Relaxed surfaces of Sn3S (Pmm2)

Miller indices refer to the conventional cell with roughly a = 4.2 Å, b = 5.9 Å, c = 4.4 Å. A slab's termination, or an adsorbate's site, needn't be the most stable one. Unless it was free, the lattice is the bulk crystal's, which may come from another functional.

A (010) slab (2 S and 6 Sn atoms), relaxed in RPBE with the first 4 atoms held:
8
Lattice="4.2963 0 0 0 4.5118 0 0 0 23.2508" pbc="T T F"
Sn 0 3.801 5.878
S 2.148 2.176 6.178
Sn 0 0.004 8.88
Sn 2.148 2.175 8.88
S 2.148 2.299 11.922
Sn 0 3.961 11.925
Sn 2.148 2.126 14.586
Sn 0 4.392 15.032

A (010) slab (2 S and 6 Sn atoms), relaxed in RPBE with the first 4 atoms held:
8
Lattice="4.2963 0 0 0 4.5118 0 0 0 23.2508" pbc="T T F"
Sn 0 4.354 5.804
Sn 2.148 2.082 6.208
S 2.148 2.256 8.88
Sn 0 3.881 8.88
Sn 0 0.01 11.865
Sn 2.148 2.187 12.054
S 2.148 2.209 14.717
Sn 0 3.862 14.904

A (010) slab with C added as an adsorbate (1 C, 4 S and 12 Sn atoms), relaxed in RPBE with the first 8 atoms held:
17
Lattice="4.2963 4.5118 0 -4.2963 4.5118 0 0 0 23.2508" pbc="T T F"
Sn 0 4.354 5.804
Sn 0 8.866 5.804
Sn -2.148 6.593 6.208
Sn 2.148 6.593 6.208
S -2.148 2.256 8.88
S 2.148 2.256 8.88
Sn 0 3.881 8.88
Sn 0 8.393 8.88
Sn 1.934 2.211 11.945
Sn 0.226 8.646 11.952
Sn 0.233 4.896 12.176
Sn -1.504 2.181 12.414
C -0.384 5.469 14.368
S -2.139 5.754 14.416
S -1.42 2.067 15.039
Sn 0.416 7.537 14.957
Sn 0.446 3.8 15.652

A (010) slab (4 S and 12 Sn atoms), relaxed in RPBE with the first 8 atoms held:
16
Lattice="4.2963 4.5118 0 -4.2963 4.5118 0 0 0 23.2508" pbc="T T F"
Sn 0 3.801 5.878
Sn 0 8.313 5.878
S -2.148 6.688 6.178
S 2.148 6.688 6.178
Sn 0 0.004 8.88
Sn 0 4.516 8.88
Sn -2.148 6.687 8.88
Sn 2.148 6.687 8.88
S -2.146 2.269 11.92
S 2.147 2.269 11.92
Sn 0 3.942 11.927
Sn 0.001 8.439 11.912
Sn -2.145 6.626 14.578
Sn 2.147 6.622 14.578
Sn -0.002 4.377 15.034
Sn 0.004 8.892 14.995

A (010) slab with H added as an adsorbate (1 H, 4 S and 12 Sn atoms), relaxed in RPBE with the first 8 atoms held:
17
Lattice="4.2963 4.5118 0 -4.2963 4.5118 0 0 0 23.2508" pbc="T T F"
Sn 0 4.354 5.804
Sn 0 8.866 5.804
Sn -2.148 6.593 6.208
Sn 2.148 6.593 6.208
S -2.148 2.256 8.88
S 2.148 2.256 8.88
Sn 0 3.881 8.88
Sn 0 8.393 8.88
Sn 0 4.446 11.917
Sn 0 8.983 11.877
Sn -2.135 6.654 12.275
Sn 2.135 6.654 12.275
S -2.174 6.666 14.906
S 2.174 6.666 14.906
Sn 0 8.304 14.947
Sn 0 3.853 15.131
H 0 3.848 16.918

A (010) slab with OH added as an adsorbate (1 H, 1 O, 4 S and 12 Sn atoms), relaxed in RPBE with the first 8 atoms held:
18
Lattice="4.2963 4.5118 0 -4.2963 4.5118 0 0 0 23.2508" pbc="T T F"
Sn 0 4.354 5.804
Sn 0 8.866 5.804
Sn -2.148 6.593 6.208
Sn 2.148 6.593 6.208
S -2.148 2.256 8.88
S 2.148 2.256 8.88
Sn 0 3.881 8.88
Sn 0 8.393 8.88
Sn -3.969 4.228 11.896
Sn -0.039 4.381 11.879
Sn 2.363 6.352 12.304
Sn -2.104 6.719 12.359
S 2.39 6.261 14.902
S 2.089 2.292 14.969
Sn 3.945 4.155 15.008
Sn -0.086 3.841 15.332
O 0.136 3.599 17.348
H -0.488 4.142 17.859

A (010) slab with OH added as an adsorbate (1 H, 1 O, 4 S and 12 Sn atoms), relaxed in RPBE with the first 8 atoms held:
18
Lattice="4.2963 4.5118 0 -4.2963 4.5118 0 0 0 23.2508" pbc="T T F"
Sn 0 4.354 5.804
Sn 0 8.866 5.804
Sn -2.148 6.593 6.208
Sn 2.148 6.593 6.208
S -2.148 2.256 8.88
S 2.148 2.256 8.88
Sn 0 3.881 8.88
Sn 0 8.393 8.88
Sn -0.337 4.181 11.913
Sn -4.183 4.528 12.044
Sn -2.009 6.79 11.981
Sn 1.864 6.354 12.512
O -3.912 4.557 14.346
H -3.248 5.256 14.569
S -1.998 6.91 14.713
Sn 0.258 4.011 14.972
S 1.748 6.139 15.156
Sn -0.014 7.898 16.054

A (010) slab (4 S and 12 Sn atoms), relaxed in RPBE with the first 8 atoms held:
16
Lattice="4.2963 4.5118 0 -4.2963 4.5118 0 0 0 23.2508" pbc="T T F"
Sn 0 4.354 5.804
Sn 0 8.866 5.804
Sn -2.148 6.593 6.208
Sn 2.148 6.593 6.208
S -2.148 2.256 8.88
S 2.148 2.256 8.88
Sn 0 3.881 8.88
Sn 0 8.393 8.88
Sn -0.057 4.607 11.83
Sn -3.897 4.334 11.873
Sn 2.401 6.449 12.048
Sn 2.153 2.36 12.105
S 2.482 6.362 14.73
S 2.06 2.454 14.783
Sn -0.135 3.886 14.867
Sn 4.006 4.222 14.921
